Relaxed surfaces of MgAl2Se4 (R-3m)

Miller indices refer to the conventional cell with roughly a = 3.9 Å, c = 41.2 Å. A slab's termination, or an adsorbate's site, needn't be the most stable one. Unless it was free, the lattice is the bulk crystal's, which may come from another functional.

A (0001) slab (2 Al, 1 Mg and 4 Se atoms), relaxed in r2SCAN+rVV10:
7
Lattice="3.8292 0 0 -1.9146 3.3162 0 0 0 23.8106" pbc="T T F"
Se 0 0 7.099
Al 1.915 1.105 8.174
Se 1.915 1.105 10.455
Mg 0 0 11.905
Se 0 2.211 13.355
Al 0 2.211 15.637
Se 0 0 16.711

A (0001) slab (4 Al, 2 Mg and 8 Se atoms), relaxed in r2SCAN+rVV10 with the first 8 atoms held:
14
Lattice="3.8292 0 0 -1.9146 3.3162 0 0 0 36.4579" pbc="T T F"
Mg 0 0 11.905
Se 0 2.211 13.325
Al 0 2.211 15.596
Se 0 0 16.651
Se 0 2.211 19.807
Al 0 0 20.862
Se 0 0 23.133
Mg 0 2.211 24.553
Se 0 0 7.091
Al 1.915 1.105 8.166
Se 1.915 1.105 10.448
Se 1.915 1.105 26.01
Al 1.915 1.105 28.292
Se 0 2.211 29.366
